Relaxed structures from a DFT study of an O vacancy near the interface of amorphous ZrO2 on amorphous SiO2

They can include metastable forms and reference structures, such as a clean host or a free molecule. Learned potentials proposed many of the starting structures, and made any amorphous part.

A reaction's end (H2O149Si35Zr40, charge +2), relaxed in r2SCAN:
226
Lattice="11 0 0 0 11 0 0 0 24.5741" pbc="T T T"
Zr 8.077 7.377 0.037
O 7.063 3.696 0.132
Si 8.018 2.362 0.196
Zr 3.277 10.766 0.226
O 0.762 8.668 0.438
O 1.246 3.279 0.552
O 7.055 1.239 0.94
Zr 4.362 7.596 0.899
O 9.347 2.799 1.062
Zr 10.666 4.672 1.125
Zr 10.791 10.299 1.23
O 1.585 0.28 1.292
O 8.776 5.794 1.312
O 6.287 7.996 1.25
O 9.051 8.705 1.395
Zr 7.284 10.072 1.488
O 3.969 0.851 1.88
O 9.1 0.15 2.018
O 3.325 9.205 1.964
Zr 2.263 2.151 2.09
O 0.624 5.975 2.332
O 4.202 3.325 2.469
O 3.472 6.67 2.492
Zr 5.703 1.932 2.67
O 5.842 10.783 2.931
O 0.296 1.677 3.03
O 7.426 2.99 2.97
Zr 7.871 4.976 2.956
O 0.252 9.139 2.96
Zr 9.325 1.927 3.122
O 9.827 4.193 3.215
Zr 1.743 7.709 3.237
O 7.607 9.193 3.348
Zr 9.402 8.31 3.446
O 1.772 3.674 3.451
O 5.931 5.44 3.539
Zr 3.712 10.465 3.547
Zr 3.886 4.986 3.66
O 2.644 1.102 4.012
O 8.31 6.625 4.122
O 8.262 0.631 4.423
Zr 0.371 5.099 4.371
O 10.958 7.197 4.551
O 2.733 8.814 4.6
O 5.477 1.692 4.655
O 2.22 6.045 4.666
Zr 6.717 10.184 4.877
Zr 1.177 2.092 5.046
O 10.028 2.405 5.239
O 4.71 10.228 5.263
O 3.887 3.893 5.413
O 9.316 9.087 5.405
O 7.551 4.412 5.467
Zr 6.586 6.272 5.452
O 6.203 8.249 5.463
O 0.341 0.226 5.664
O 4.547 6.307 5.673
O 1.255 3.963 5.918
Zr 9.283 0.41 6.148
O 10.158 5.37 6.079
Zr 4.206 8.395 6.235
Zr 4.498 2.164 6.326
Zr 9.912 7.39 6.387
Zr 9.007 3.699 6.551
O 2.45 1.647 6.724
Zr 2.783 5.216 6.687
O 7.388 10.656 6.77
O 8.016 6.754 7.049
Zr 1.018 10.141 7.172
O 8.453 1.871 7.274
O 2.943 9.776 7.341
O 0.509 8.128 7.407
O 4.951 0.562 7.585
O 5.96 2.857 7.649
O 3.147 7.067 7.588
O 9.999 10.403 7.864
O 5.156 8.714 8.025
O 3.414 3.748 8.061
O 1.225 5.552 8.233
Zr 6.847 0.952 8.282
O 0.069 2.96 8.256
O 5.655 5.748 8.421
O 8.88 4.324 8.497
Zr 1.899 2.263 8.646
O 1.208 0.285 8.843
Zr 7.681 5.995 8.932
Zr 4.007 10.458 9.031
Zr 1.773 7.368 9.116
Zr 5.161 3.864 9.3
Zr 10.816 4.612 9.374
O 9.656 6.548 9.506
Zr 4.893 7.422 9.5
O 3.505 1.446 9.654
O 6.102 10.449 9.658
O 8.482 0.999 9.771
O 3.21 8.686 9.777
Zr 10.253 10.763 9.843
O 6.989 7.556 10.002
O 0.453 8.843 10.056
O 6.045 2.142 10.197
O 6.961 4.506 10.23
O 3.387 6.14 10.15
O 1.396 3.601 10.496
Zr 8.024 2.798 10.716
O 9.077 9.285 10.843
O 0.889 6.29 10.874
Zr 10.287 7.617 11.028
O 10.921 1.045 11.146
O 4.087 3.788 11.117
O 9.803 3.808 11.078
Zr 7.054 9.449 11.061
O 3.979 10.687 11.438
O 5.188 8.384 11.474
Zr 4.237 1.774 11.604
Zr 2.583 5.097 11.678
H 7.94 6.149 11.784
H 8.5 5.694 11.975
Zr 0.234 2.707 12.105
Si 4.209 9.366 12.329
O 7.258 10.871 12.384
O 2.402 2.046 12.521
O 7.976 2.365 12.616
O 2.876 8.71 12.982
O 5.491 1.687 13.111
O 3.506 5.931 13.243
O 9.927 7.277 13.161
Si 7.027 1.207 13.265
O 1.022 4.411 13.271
O 7.404 8.241 13.342
O 5.144 9.736 13.638
O 0.336 1.866 13.937
Si 1.895 1.496 13.995
Si 8.491 7.312 14.097
O 2.143 10.925 14.051
Si 2.264 9.374 14.339
Si 6.136 8.713 14.379
O 9.692 4.149 14.494
O 7.846 5.91 14.494
O 0.775 8.773 14.513
Si 4.352 6.039 14.607
O 5.388 7.319 14.636
Si 0.278 4.57 14.731
Si 10.802 7.549 14.655
O 7.427 0.944 14.8
O 5.122 4.618 14.806
O 2.789 2.244 15.084
O 0.461 6.175 15.052
O 9.369 7.905 15.35
Si 8.455 4.69 15.42
O 6.992 9.448 15.538
O 3.14 9.14 15.659
O 7.235 3.76 15.942
O 3.487 6.249 15.975
Si 7.675 10.896 15.984
O 0.741 3.862 16.092
Si 5.612 3.868 16.167
O 4.958 2.402 16.438
O 9.246 10.945 16.398
Si 3.401 1.966 16.556
O 9.22 5.289 16.695
O 3.061 0.441 16.937
O 0.33 1.416 17.091
Si 3.353 9.874 17.099
O 6.941 0.315 17.349
Si 0.93 2.913 17.392
O 5.072 4.759 17.428
Si 4.185 6.133 17.444
O 2.538 2.847 17.611
O 4.864 9.834 17.567
Si 9.995 0.672 17.655
O 5.269 7.298 17.723
Si 8.968 5.704 18.231
O 2.467 9.051 18.157
O 7.622 6.529 18.321
Si 6.148 10.341 18.349
O 9.154 1.851 18.42
O 3.049 6.412 18.566
O 0.199 3.444 18.743
O 10.215 6.604 18.689
O 6.974 9.005 18.743
Si 6.454 7.476 18.809
O 10.29 10.555 18.788
O 8.766 4.374 19.108
Si 2.637 7.851 19.244
Si 9.71 3.092 19.319
O 5.851 0.17 19.69
O 1.225 7.686 19.941
Si 10.695 7.261 20.077
O 5.99 7.064 20.309
Si 9.819 10.196 20.302
O 3.724 8.322 20.365
O 9.846 8.59 20.457
O 8.325 10.723 20.627
Si 6.911 0.468 20.869
O 9.644 2.778 20.917
O 7.139 2.053 20.985
O 10.522 6.147 21.25
Si 4.777 7.504 21.296
O 10.854 10.925 21.32
Si 8.301 2.791 21.833
O 3.978 6.232 21.89
O 7.785 4.271 22.225
O 6.226 10.958 22.238
O 5.416 8.447 22.475
O 1.111 7.486 22.726
Si 0.409 0.343 22.767
O 0.99 1.872 22.779
Si 10.743 6.563 22.801
O 5.196 4.175 22.938
O 2.596 4.102 22.957
Si 3.881 5.118 23.077
O 1.7 10.281 23.093
Si 6.103 9.714 23.226
O 8.482 1.998 23.253
O 9.5 7.447 23.291
Si 6.688 4.597 23.38
Si 1.978 2.795 23.692
Si 1.611 8.673 23.663
O 6.767 6.145 23.757
O 10.879 5.342 23.861
O 10.407 0.043 23.974
O 7.513 9.364 23.958
O 3.187 8.643 24.05
O 3.107 1.78 24.282
O 3.908 5.925 24.478
O 5.254 10.187 24.553

A reaction's end (H2O149Si35Zr40, charge +2), relaxed in r2SCAN:
226
Lattice="11 0 0 0 11 0 0 0 24.5741" pbc="T T T"
O 7.045 3.723 0.129
Zr 8.058 7.389 0.062
Si 8.007 2.4 0.218
Zr 3.283 10.772 0.237
O 1.238 3.295 0.548
O 0.775 8.687 0.475
Zr 4.353 7.586 0.901
O 7.046 1.271 0.952
O 9.326 2.83 1.099
Zr 10.654 4.666 1.144
O 6.266 8.018 1.243
Zr 10.785 10.336 1.249
O 1.586 0.297 1.291
O 8.754 5.86 1.413
O 9.042 8.744 1.374
Zr 7.257 10.092 1.477
O 3.971 0.868 1.892
O 9.071 0.158 2.017
O 3.329 9.223 1.957
Zr 2.258 2.159 2.084
O 0.642 5.956 2.317
O 4.197 3.347 2.498
O 3.461 6.678 2.5
Zr 5.689 1.948 2.714
O 5.825 10.784 2.95
O 0.25 1.642 3.013
O 7.404 3.024 3.002
O 0.222 9.156 2.965
Zr 9.283 1.926 3.131
Zr 7.881 5.008 3.067
O 9.823 4.19 3.24
Zr 1.702 7.711 3.223
O 7.549 9.145 3.309
O 1.713 3.64 3.44
Zr 9.361 8.305 3.399
Zr 3.708 10.466 3.545
O 5.945 5.456 3.618
Zr 3.914 5.022 3.681
O 2.602 1.076 3.995
O 8.322 6.641 4.273
O 8.191 0.62 4.403
Zr 0.37 5.079 4.367
O 10.933 7.184 4.481
O 2.717 8.798 4.591
O 5.415 1.686 4.68
O 2.2 6.03 4.672
Zr 6.698 10.124 4.875
Zr 1.131 2.05 5.018
O 9.979 2.373 5.242
O 9.237 9.114 5.336
O 4.689 10.197 5.28
O 3.852 3.851 5.398
O 7.585 4.399 5.521
O 6.173 8.196 5.503
O 0.269 0.199 5.635
Zr 6.554 6.213 5.604
O 4.501 6.275 5.633
O 1.227 3.91 5.898
Zr 9.202 0.401 6.131
O 10.16 5.359 6.08
Zr 4.171 8.367 6.211
Zr 9.833 7.378 6.28
Zr 4.447 2.14 6.37
Zr 9.047 3.671 6.608
O 2.389 1.57 6.714
Zr 2.761 5.148 6.651
O 7.308 10.668 6.766
O 8.047 6.776 7.105
Zr 0.92 10.162 7.17
O 8.395 1.863 7.277
O 0.45 8.104 7.285
O 2.817 9.644 7.449
O 4.871 0.522 7.632
O 3.204 6.987 7.566
O 5.892 2.851 7.675
O 9.899 10.339 7.818
O 3.39 3.671 8.039
O 5.109 8.712 8.021
O 1.21 5.532 8.136
O 0.042 3 8.212
Zr 6.766 0.969 8.306
O 5.764 5.734 8.251
Zr 1.857 2.226 8.629
O 8.845 4.279 8.576
O 1.013 0.35 8.8
Zr 1.718 7.401 8.866
Zr 7.719 5.995 8.977
Zr 3.986 10.346 9.069
Zr 5.092 3.957 9.344
Zr 10.835 4.615 9.391
Zr 4.898 7.346 9.466
O 9.679 6.493 9.619
O 3.39 1.309 9.668
O 6.055 10.436 9.721
O 8.437 1.056 9.761
O 3.184 8.491 9.816
Zr 10.128 10.808 9.802
O 0.447 8.899 9.86
O 3.719 5.787 10.05
O 6.962 7.552 9.989
O 5.992 2.182 10.174
O 6.885 4.596 10.313
O 1.387 3.55 10.472
O 1.064 6.298 10.65
Zr 7.975 2.878 10.702
O 9.079 9.246 10.839
Zr 10.442 7.712 10.98
O 9.817 3.761 11.076
Zr 7.029 9.378 11.099
O 10.891 0.944 11.186
O 4.032 3.646 11.182
O 3.848 10.567 11.448
O 5.118 8.309 11.473
Zr 4.199 1.663 11.584
Zr 2.603 5.039 11.595
Zr 0.226 2.628 12.092
O 7.334 10.85 12.345
H 9.005 6.572 12.367
Si 4.18 9.292 12.363
O 2.369 1.913 12.544
O 7.921 2.382 12.583
H 1.508 7.972 12.735
O 0.544 7.736 12.844
O 5.474 1.569 13.074
Si 7.034 1.171 13.222
O 0.981 4.365 13.213
O 3.442 5.938 13.181
O 7.287 8.176 13.158
O 2.895 8.692 13.209
Si 8.412 7.11 13.636
O 5.186 9.724 13.59
Si 1.854 1.449 14.04
O 0.302 1.857 13.955
O 2.034 10.872 14.213
Si 6.153 8.66 14.32
O 9.563 7.931 14.418
O 9.617 4.143 14.464
O 7.772 5.923 14.475
Si 4.298 6.04 14.546
Si 0.137 7.582 14.47
O 5.358 7.293 14.561
Si 2.406 9.397 14.638
Si 0.217 4.521 14.667
O 7.46 0.904 14.751
O 5.046 4.613 14.767
O 0.37 6.114 14.982
O 2.767 2.207 15.107
O 1.072 8.654 15.175
Si 8.408 4.722 15.399
O 7.061 9.362 15.454
O 3.506 9.319 15.796
O 7.188 3.797 15.927
O 3.444 6.319 15.911
Si 7.639 10.846 15.938
O 0.669 3.827 16.037
Si 5.57 3.922 16.149
O 4.92 2.472 16.471
O 9.171 10.906 16.475
Si 3.373 2.019 16.596
O 9.159 5.363 16.662
O 3.091 0.516 17.079
O 0.28 1.411 17.1
O 6.74 0.27 17.197
Si 3.38 9.96 17.295
Si 0.867 2.924 17.363
O 5.049 4.861 17.379
Si 4.177 6.242 17.372
O 2.472 2.917 17.601
O 5.279 7.407 17.6
Si 9.965 0.65 17.691
O 2.333 9.082 18.146
O 4.725 9.869 18.102
Si 8.891 5.704 18.217
O 7.551 6.532 18.328
Si 6.178 10.401 18.421
O 9.116 1.811 18.478
O 3.072 6.501 18.521
O 0.125 3.479 18.693
O 10.129 6.587 18.719
Si 6.422 7.555 18.747
O 7.043 9.057 18.702
O 10.299 10.539 18.816
O 8.677 4.346 19.05
Si 2.568 7.888 19.237
Si 9.664 3.104 19.312
O 6.048 0.326 19.706
O 1.173 7.616 19.924
Si 10.641 7.237 20.096
O 5.888 7.171 20.228
Si 9.868 10.194 20.344
O 3.6 8.373 20.401
O 9.837 8.589 20.493
O 8.417 10.774 20.746
O 9.686 2.867 20.925
Si 7.021 0.551 20.95
O 7.207 2.138 21.063
O 10.482 6.138 21.283
Si 4.712 7.571 21.272
O 10.95 10.906 21.32
Si 8.374 2.883 21.884
O 3.972 6.272 21.89
O 6.261 0.017 22.266
O 7.842 4.357 22.271
O 5.391 8.514 22.429
Si 0.445 0.346 22.782
O 1.012 1.879 22.785
Si 10.713 6.577 22.825
O 1.083 7.499 22.751
O 2.607 4.113 22.949
O 5.213 4.208 22.894
Si 3.888 5.138 23.059
O 1.729 10.287 23.13
Si 6.1 9.745 23.215
O 8.55 2.068 23.291
O 9.476 7.466 23.31
Si 6.687 4.636 23.385
Si 1.99 2.812 23.698
Si 1.611 8.673 23.692
O 6.731 6.181 23.78
O 10.835 5.355 23.887
O 10.421 0.043 23.969
O 7.497 9.368 23.955
O 3.192 8.628 24.058
O 3.113 1.804 24.308
O 3.91 5.915 24.476
O 5.256 10.221 24.545

A reaction's end (H2O149Si35Zr40, charge +2), relaxed in r2SCAN:
226
Lattice="11 0 0 0 11 0 0 0 24.5741" pbc="T T T"
Zr 8.054 7.379 0.043
O 7.045 3.71 0.11
Si 7.99 2.377 0.191
Zr 3.273 10.788 0.211
O 0.733 8.705 0.448
O 1.217 3.277 0.54
Zr 4.34 7.612 0.877
O 7.03 1.263 0.955
O 9.321 2.805 1.055
Zr 10.648 4.673 1.127
O 6.263 8.005 1.222
O 1.588 0.302 1.264
Zr 10.78 10.354 1.25
O 8.751 5.855 1.401
O 9.029 8.74 1.368
Zr 7.252 10.087 1.472
O 3.974 0.878 1.866
O 9.056 0.153 2.021
O 3.315 9.229 1.951
Zr 2.254 2.155 2.072
O 0.658 5.947 2.297
O 4.205 3.363 2.492
O 3.476 6.696 2.486
Zr 5.692 1.958 2.705
O 0.247 1.62 2.998
O 7.406 3.042 2.984
O 0.233 9.169 2.955
O 5.82 10.798 2.952
Zr 9.288 1.936 3.113
Zr 7.894 5.021 3.073
O 9.834 4.19 3.215
Zr 1.721 7.726 3.222
O 7.544 9.161 3.314
O 1.704 3.621 3.433
Zr 9.367 8.331 3.395
Zr 3.715 10.469 3.537
O 5.964 5.491 3.619
Zr 3.951 5.046 3.662
O 2.601 1.072 3.965
Zr 0.394 5.079 4.349
O 8.34 6.667 4.272
O 8.207 0.645 4.404
O 10.951 7.192 4.456
O 2.748 8.802 4.587
O 5.45 1.715 4.686
O 2.225 6.04 4.651
Zr 6.705 10.164 4.878
Zr 1.156 2.064 5.011
O 10.007 2.395 5.229
O 9.26 9.141 5.333
O 4.695 10.235 5.288
O 3.909 3.895 5.389
O 7.598 4.427 5.513
O 6.2 8.237 5.524
O 4.527 6.327 5.636
Zr 6.582 6.252 5.613
O 0.305 0.226 5.684
O 1.281 3.924 5.883
Zr 9.228 0.423 6.129
O 10.184 5.368 6.051
Zr 4.203 8.414 6.235
Zr 9.868 7.396 6.26
Zr 4.525 2.207 6.387
Zr 9.066 3.698 6.603
Zr 2.806 5.204 6.631
O 2.467 1.608 6.685
O 7.322 10.714 6.768
O 8.088 6.805 7.108
O 8.44 1.887 7.282
O 0.464 8.16 7.256
Zr 0.917 10.216 7.251
O 2.812 9.672 7.516
O 3.272 7.019 7.596
O 4.909 0.578 7.666
O 5.952 2.89 7.738
O 9.891 10.393 7.856
O 3.461 3.741 8.03
O 5.146 8.78 8.03
O 1.222 5.62 8.051
O 0.098 3.066 8.176
Zr 6.822 0.999 8.325
O 5.82 5.766 8.282
Zr 1.927 2.293 8.558
O 8.898 4.332 8.555
O 0.994 0.469 8.847
Zr 1.754 7.499 8.837
Zr 7.776 6.043 8.995
Zr 4.05 10.396 9.109
Zr 10.896 4.701 9.329
Zr 5.122 4.017 9.409
Zr 4.95 7.4 9.482
O 3.405 1.381 9.697
O 9.715 6.505 9.658
O 6.149 10.467 9.73
O 8.481 1.152 9.793
O 3.238 8.531 9.833
O 0.487 8.992 9.816
Zr 10.155 10.834 9.849
O 6.997 7.599 10.014
O 3.86 5.797 10.091
O 6.014 2.235 10.273
O 6.961 4.619 10.341
O 1.488 3.604 10.375
O 1.154 6.336 10.54
Zr 8.011 2.906 10.769
O 9.1 9.288 10.854
Zr 10.521 7.764 11.015
O 9.903 3.736 11.055
Zr 7.058 9.41 11.158
O 3.999 3.695 11.292
O 10.832 0.888 11.373
O 4.001 10.635 11.426
O 5.138 8.349 11.508
Zr 4.235 1.718 11.632
Zr 2.65 5.202 11.646
Zr 0.432 2.65 11.866
H 8.918 6.601 12.313
Si 4.194 9.354 12.391
O 7.386 10.938 12.372
O 2.353 1.723 12.62
O 8.011 2.477 12.74
O 0.336 7.519 12.768
O 5.528 1.656 13.121
O 1.109 4.347 13.062
O 2.824 8.917 13.126
O 3.49 6.074 13.239
O 7.279 8.177 13.205
Si 7.072 1.223 13.29
Si 8.394 7.07 13.63
O 5.221 9.75 13.622
H 9.002 3.203 13.861
O 0.337 2.304 14.026
Si 1.703 1.362 14.089
O 1.319 10.804 14.198
Si 0.07 7.299 14.338
O 7.749 5.803 14.383
Si 6.184 8.707 14.375
O 9.443 3.841 14.513
Si 0.287 4.137 14.536
O 9.509 7.774 14.54
Si 2.088 9.405 14.505
Si 4.302 6.125 14.632
O 5.389 7.356 14.722
O 7.489 0.961 14.824
O 4.998 4.659 14.825
O 0.112 5.769 14.772
O 1.069 8.303 15.093
O 2.722 1.842 15.209
Si 8.306 4.715 15.448
O 7.136 9.417 15.469
O 3.196 9.651 15.634
O 7.111 3.803 16.005
O 3.424 6.353 15.99
Si 7.775 10.861 15.96
O 0.635 3.782 16.072
Si 5.486 3.901 16.184
O 4.897 2.416 16.427
O 9.349 10.93 16.36
O 9.158 5.335 16.632
Si 3.376 1.934 16.692
O 0.398 1.374 17.153
Si 3.419 9.983 17.195
O 7.063 0.245 17.347
Si 0.909 2.915 17.406
O 4.941 4.771 17.444
O 3.168 0.547 17.46
Si 4.093 6.163 17.47
O 4.97 9.804 17.471
O 2.518 2.983 17.574
Si 10.041 0.629 17.665
O 5.197 7.292 17.795
O 2.538 9.02 18.121
Si 8.923 5.69 18.201
O 7.548 6.465 18.312
Si 6.211 10.301 18.325
O 9.18 1.813 18.4
O 2.959 6.396 18.597
O 10.151 6.595 18.689
O 0.178 3.447 18.751
Si 6.417 7.442 18.841
O 6.989 8.952 18.771
O 10.282 10.506 18.799
O 8.733 4.33 19.03
Si 9.688 3.07 19.302
Si 2.599 7.858 19.251
O 5.857 0.154 19.639
O 1.157 7.761 19.903
Si 10.649 7.266 20.069
O 5.966 7.05 20.348
Si 9.789 10.179 20.314
O 3.685 8.313 20.38
O 9.777 8.573 20.474
O 8.303 10.732 20.618
Si 6.881 0.461 20.848
O 9.599 2.776 20.9
O 7.096 2.047 20.973
O 10.521 6.149 21.244
Si 4.739 7.498 21.313
O 10.82 10.913 21.329
Si 8.258 2.787 21.821
O 3.928 6.231 21.894
O 7.745 4.272 22.195
O 6.18 10.937 22.202
O 5.374 8.436 22.497
O 1.079 7.502 22.738
Si 0.381 0.351 22.768
O 0.964 1.881 22.761
Si 10.714 6.573 22.799
O 5.165 4.183 22.932
O 2.559 4.113 22.951
Si 3.847 5.12 23.08
O 1.674 10.296 23.088
O 8.444 2 23.243
Si 6.082 9.71 23.216
O 9.465 7.451 23.28
Si 6.661 4.604 23.363
Si 1.949 2.8 23.68
O 6.756 6.151 23.741
Si 1.577 8.695 23.671
O 10.831 5.351 23.862
O 7.495 9.369 23.94
O 10.386 0.071 23.984
O 3.157 8.663 24.045
O 3.092 1.797 24.261
O 3.882 5.929 24.478
O 5.248 10.202 24.546

A reaction's end (H2O149Si35Zr40, charge +2), relaxed in HSE06:
226
Lattice="11 0 0 0 11 0 0 0 24.5741" pbc="T T T"
O 7.046 3.718 0.108
Zr 8.047 7.396 0.095
Si 8.003 2.401 0.215
Zr 3.286 10.787 0.266
O 0.758 8.724 0.475
O 1.216 3.299 0.571
Zr 4.341 7.611 0.924
O 7.051 1.283 0.971
O 9.318 2.837 1.096
Zr 10.639 4.681 1.155
O 6.248 8.035 1.236
O 1.591 0.302 1.311
Zr 10.793 10.353 1.264
O 9.027 8.758 1.396
O 8.743 5.872 1.455
Zr 7.269 10.117 1.497
O 3.97 0.899 1.916
O 9.075 0.168 2.019
O 3.37 9.269 1.955
Zr 2.243 2.155 2.105
O 0.661 5.928 2.323
O 4.201 3.383 2.548
O 3.46 6.707 2.519
Zr 5.681 1.977 2.739
O 0.232 1.625 3.023
O 7.399 3.046 3.008
O 0.226 9.149 2.96
O 5.837 10.823 2.965
Zr 9.286 1.935 3.126
Zr 7.899 5.014 3.118
O 9.829 4.191 3.24
Zr 1.696 7.708 3.261
O 7.555 9.181 3.325
Zr 9.364 8.335 3.413
O 1.676 3.6 3.465
O 5.969 5.509 3.632
Zr 3.716 10.489 3.552
Zr 3.964 5.068 3.708
O 2.577 1.069 3.991
O 8.336 6.684 4.293
O 8.213 0.641 4.411
Zr 0.397 5.068 4.353
O 10.946 7.18 4.456
O 2.737 8.807 4.575
O 5.393 1.718 4.694
O 2.217 6.033 4.675
Zr 6.704 10.16 4.879
Zr 1.138 2.063 5.029
O 9.992 2.395 5.248
O 9.278 9.119 5.339
O 4.701 10.199 5.266
O 3.877 3.905 5.415
O 7.601 4.447 5.491
O 6.195 8.236 5.521
O 4.535 6.318 5.641
Zr 6.583 6.276 5.609
O 0.283 0.233 5.682
O 1.247 3.928 5.899
O 10.172 5.362 6.031
Zr 9.213 0.448 6.142
Zr 4.18 8.39 6.212
Zr 9.845 7.37 6.252
Zr 4.468 2.205 6.396
Zr 9.047 3.711 6.585
O 2.432 1.64 6.71
Zr 2.757 5.174 6.66
O 7.326 10.719 6.753
O 8.08 6.781 7.119
Zr 0.894 10.162 7.197
O 8.406 1.908 7.276
O 0.435 8.116 7.264
O 2.806 9.665 7.447
O 4.892 0.563 7.626
O 3.201 7.01 7.552
O 5.912 2.881 7.706
O 9.893 10.393 7.826
O 5.109 8.735 8.004
O 3.421 3.715 8.055
O 1.206 5.582 8.118
Zr 6.785 0.994 8.302
O 0.099 3.036 8.256
O 5.796 5.763 8.305
O 8.915 4.351 8.517
Zr 1.885 2.25 8.614
O 1.02 0.393 8.777
Zr 1.728 7.456 8.853
Zr 7.766 6.016 9.006
Zr 4.011 10.362 9.042
Zr 5.13 3.997 9.362
Zr 10.863 4.663 9.404
Zr 4.933 7.385 9.467
O 3.396 1.308 9.671
O 9.666 6.461 9.743
O 6.087 10.445 9.678
O 8.439 1.07 9.762
O 3.224 8.521 9.793
O 0.462 8.948 9.803
Zr 10.166 10.825 9.805
O 6.976 7.592 9.975
O 3.794 5.816 10.086
O 5.998 2.197 10.201
O 6.955 4.574 10.297
O 1.428 3.619 10.496
O 1.123 6.336 10.593
Zr 8.014 2.853 10.729
O 9.098 9.306 10.849
Zr 10.495 7.765 11.023
O 9.846 3.725 11.056
Zr 7.054 9.412 11.069
O 10.901 0.989 11.169
O 4.038 3.663 11.176
Zr 4.245 1.678 11.548
O 5.161 8.351 11.47
O 3.931 10.603 11.468
Zr 2.61 5.093 11.552
Zr 0.29 2.65 12.08
O 7.175 10.901 12.332
H 8.931 6.572 12.351
Si 4.195 9.302 12.374
O 2.421 1.925 12.523
O 7.932 2.385 12.608
O 0.234 7.646 12.811
O 5.468 1.774 13.143
Si 6.991 1.217 13.243
O 1.02 4.371 13.22
O 3.562 5.835 13.206
O 7.29 8.172 13.194
O 2.918 8.663 13.153
Si 8.377 7.043 13.647
O 5.174 9.704 13.643
O 0.359 1.866 13.931
Si 1.899 1.432 14.003
H 5.125 3.913 14.039
O 2.075 10.863 14.152
Si 6.178 8.673 14.34
O 7.69 5.792 14.393
Si 0.055 7.543 14.399
O 9.671 4.164 14.501
Si 2.322 9.343 14.522
Si 4.313 6.096 14.567
O 5.412 7.271 14.635
O 9.451 7.738 14.618
Si 0.278 4.553 14.68
O 7.436 0.897 14.758
O 5.067 4.505 14.812
O 0.466 6.126 15.005
O 2.832 2.171 15.086
O 0.951 8.692 15.053
Si 8.432 4.723 15.386
O 7.066 9.374 15.486
O 3.377 9.22 15.737
O 7.236 3.739 15.945
Si 7.675 10.846 15.943
O 0.719 3.829 16.047
O 3.532 6.201 15.967
Si 5.665 3.787 16.301
O 9.218 10.913 16.437
O 4.945 2.379 16.514
Si 3.37 1.94 16.589
O 9.099 5.435 16.648
O 3.064 0.446 17.052
O 0.314 1.407 17.077
O 6.842 0.274 17.246
Si 3.365 9.882 17.214
Si 0.9 2.91 17.358
O 5.117 4.793 17.414
Si 4.239 6.181 17.442
O 2.51 2.869 17.59
Si 10.004 0.642 17.666
O 5.347 7.317 17.669
O 4.791 9.821 17.879
Si 8.942 5.708 18.229
O 2.389 9.025 18.161
O 9.157 1.802 18.448
Si 6.178 10.37 18.39
O 7.623 6.533 18.471
O 3.119 6.446 18.56
O 0.176 3.441 18.707
O 10.205 6.55 18.727
O 7.031 9.039 18.741
Si 6.464 7.53 18.833
O 10.344 10.547 18.802
O 8.73 4.316 18.996
Si 9.701 3.078 19.301
Si 2.614 7.85 19.26
O 5.979 0.264 19.693
O 1.229 7.568 19.953
Si 10.685 7.226 20.106
O 5.919 7.15 20.304
Si 9.885 10.199 20.321
O 3.655 8.361 20.397
O 9.895 8.594 20.458
O 8.405 10.743 20.662
Si 7.005 0.502 20.903
O 9.668 2.846 20.911
O 7.203 2.086 21.021
O 10.48 6.161 21.311
Si 4.726 7.561 21.32
O 10.92 10.925 21.339
Si 8.347 2.847 21.862
O 3.953 6.276 21.913
O 7.803 4.319 22.226
O 6.284 10.97 22.234
O 5.383 8.501 22.482
Si 0.447 0.362 22.792
O 1.022 1.892 22.791
O 1.063 7.532 22.77
O 5.204 4.226 22.905
Si 10.696 6.61 22.854
O 2.605 4.126 22.996
Si 3.885 5.15 23.092
O 1.733 10.307 23.13
Si 6.102 9.748 23.235
O 8.525 2.058 23.28
O 9.453 7.487 23.336
Si 6.691 4.631 23.371
Si 1.979 2.822 23.729
Si 1.603 8.705 23.703
O 6.782 6.169 23.769
O 10.82 5.392 23.917
O 10.441 0.068 23.992
O 7.488 9.377 23.991
O 3.176 8.652 24.089
O 3.094 1.817 24.351
O 3.932 5.945 24.494
O 5.246 10.27 24.529
